Relaxed structures: Fm-3m Cu(110) on Cmm2 V2MoO8(010)

5 cells of Cu(110) on 3 of V2MoO8(010), with [001] along [100]; the film is strained by +2.4% and −4.9% in the plane and +0.3% along its normal. The learned potential PET-MAD placed the film on the substrate, for up to three pairs of terminations. DFT then relaxed up to 6 Å on each side of the interface, with the rest of the substrate held and the rest of the film rigid, and the same atoms of each slab alone.

The interface (Cu50Mo9O72V18), relaxed in r2SCAN+rVV10:
149
Lattice="3.6542 0 0 0 11.9974 0 0 0 53.76" pbc="T T F"
O 1.704 3.449 6.788
O 1.704 7.449 6.788
O 1.704 11.448 6.788
O 3.588 1.367 6.955
O 3.588 5.366 6.955
O 3.588 9.365 6.955
V 0.068 3.779 7.192
V 0.068 7.778 7.192
V 0.068 11.777 7.192
O 3.653 3.598 8.927
O 3.653 7.597 8.927
O 3.653 11.597 8.927
O 3.568 1.61 10.798
O 1.772 3.528 10.805
Mo 3.525 3.913 10.797
O 3.568 5.609 10.798
O 1.772 7.527 10.805
Mo 3.525 7.912 10.797
O 3.568 9.608 10.798
O 1.772 11.526 10.805
Mo 3.525 11.911 10.797
O 0 3.605 12.663
O 0 7.604 12.663
O 0 11.603 12.663
O 0 1.577 14.387
V 0 3.973 14.396
O 0 5.576 14.387
V 0 7.972 14.396
O 0 9.575 14.387
V 0 11.971 14.396
O 1.827 3.65 14.798
O 1.827 7.649 14.798
O 1.827 11.648 14.798
O 0 3.65 16.375
O 0 7.649 16.375
O 0 11.648 16.375
O 1.827 1.577 16.785
V 1.827 3.973 16.777
O 1.827 5.576 16.785
V 1.827 7.972 16.777
O 1.827 9.575 16.785
V 1.827 11.971 16.777
O 1.827 3.605 18.509
O 1.827 7.604 18.509
O 1.827 11.603 18.509
O 1.827 1.603 20.386
O 0 3.535 20.386
Mo 1.827 3.897 20.386
O 1.827 5.603 20.386
O 0 7.534 20.386
Mo 1.827 7.896 20.386
O 1.827 9.602 20.386
O 0 11.533 20.386
Mo 1.827 11.895 20.386
O 1.827 3.605 22.262
O 1.827 7.604 22.262
O 1.827 11.603 22.262
O 1.827 1.577 23.987
V 1.827 3.973 23.995
O 1.827 5.576 23.987
V 1.827 7.972 23.995
O 1.827 9.575 23.987
V 1.827 11.971 23.995
O 0 3.65 24.397
O 0 7.649 24.397
O 0 11.648 24.397
O 1.827 3.65 25.974
O 1.827 7.649 25.974
O 1.827 11.648 25.974
O 0 1.577 26.384
V 0 3.973 26.376
O 0 5.576 26.384
V 0 7.972 26.376
O 0 9.575 26.384
V 0 11.971 26.376
O 0 3.605 28.108
O 0 7.604 28.108
O 0 11.603 28.108
Mo 0.001 3.82 29.944
Mo 0 7.8 29.94
Mo 0.001 11.827 29.941
O 0.001 1.531 30.022
O 0.001 5.523 30.005
O 1.827 7.422 30.042
O 1.827 3.424 30.062
O 0.001 9.499 30.118
O 1.828 11.422 30.063
O 0 3.601 31.995
O 0.001 7.361 31.956
O 0.002 11.658 32.007
V 0 3.831 33.64
V 0.001 7.682 33.576
V 0.004 11.406 33.634
O 3.651 9.322 33.667
O 1.826 3.39 34.026
O 3.649 5.457 33.974
O 1.824 11.071 34.022
O 1.827 7.396 34.156
O 3.644 0.944 34.404
Cu 1.86 1.096 35.651
Cu 1.855 5.884 35.669
Cu 1.845 3.482 35.931
Cu 1.843 8.264 35.921
Cu 1.842 10.66 35.894
Cu 0.02 4.694 37.023
Cu 0.021 11.886 37.045
Cu 0.022 2.273 37.051
Cu 0.02 7.067 37.065
Cu 0.017 9.472 37.079
Cu 1.847 1.08 38.236
Cu 1.847 5.87 38.238
Cu 1.848 3.475 38.325
Cu 1.846 8.275 38.337
Cu 1.846 10.679 38.309
Cu 0.02 2.272 39.579
Cu 0.021 4.675 39.575
Cu 0.02 7.068 39.585
Cu 0.02 9.476 39.607
Cu 0.02 11.877 39.57
Cu 1.847 1.075 40.811
Cu 1.848 3.473 40.838
Cu 1.848 5.869 40.811
Cu 1.847 8.272 40.842
Cu 1.847 10.676 40.834
Cu 0.021 2.273 42.111
Cu 0.021 4.673 42.111
Cu 0.021 7.072 42.111
Cu 0.021 9.472 42.111
Cu 0.021 11.871 42.111
Cu 1.847 1.073 43.351
Cu 1.847 3.473 43.351
Cu 1.847 5.872 43.351
Cu 1.847 8.272 43.351
Cu 1.847 10.671 43.351
Cu 0.02 2.275 44.587
Cu 0.02 4.675 44.587
Cu 0.02 7.074 44.587
Cu 0.02 9.474 44.587
Cu 0.02 11.873 44.587
Cu 1.845 1.071 45.884
Cu 1.845 3.47 45.884
Cu 1.845 5.87 45.884
Cu 1.845 8.269 45.884
Cu 1.845 10.669 45.884
Cu 0.017 2.269 47.02
Cu 0.017 4.668 47.02
Cu 0.017 7.068 47.02
Cu 0.017 9.467 47.02
Cu 0.017 11.867 47.02

The strained slab of Fm-3m Cu(110) alone (Cu50), relaxed in r2SCAN+rVV10:
50
Lattice="3.6542 0 0 0 11.9974 0 0 0 25.6" pbc="T T F"
Cu 1.85 1.062 7.197
Cu 1.85 3.461 7.197
Cu 1.85 5.861 7.197
Cu 1.85 8.26 7.198
Cu 1.85 10.659 7.197
Cu 0.023 2.262 8.324
Cu 0.023 4.661 8.323
Cu 0.023 7.061 8.325
Cu 0.023 9.46 8.324
Cu 0.023 11.86 8.323
Cu 1.85 1.064 9.64
Cu 1.851 3.463 9.64
Cu 1.85 5.863 9.64
Cu 1.85 8.262 9.641
Cu 1.851 10.662 9.64
Cu 0.024 2.264 10.887
Cu 0.024 4.664 10.886
Cu 0.024 7.063 10.887
Cu 0.024 9.463 10.887
Cu 0.024 11.862 10.886
Cu 1.851 1.065 12.158
Cu 1.851 3.465 12.158
Cu 1.851 5.864 12.158
Cu 1.851 8.264 12.158
Cu 1.851 10.663 12.158
Cu 0.024 2.264 13.427
Cu 0.024 4.664 13.427
Cu 0.024 7.064 13.427
Cu 0.024 9.463 13.427
Cu 0.024 11.862 13.427
Cu 1.851 1.065 14.667
Cu 1.851 3.464 14.667
Cu 1.851 5.864 14.667
Cu 1.851 8.263 14.667
Cu 1.851 10.663 14.667
Cu 0.023 2.267 15.903
Cu 0.023 4.666 15.903
Cu 0.023 7.066 15.903
Cu 0.023 9.465 15.903
Cu 0.023 11.864 15.903
Cu 1.849 1.062 17.2
Cu 1.849 3.462 17.2
Cu 1.849 5.861 17.2
Cu 1.849 8.261 17.2
Cu 1.849 10.66 17.2
Cu 0.021 2.26 18.335
Cu 0.021 4.66 18.335
Cu 0.021 7.059 18.335
Cu 0.021 9.459 18.335
Cu 0.021 11.858 18.335
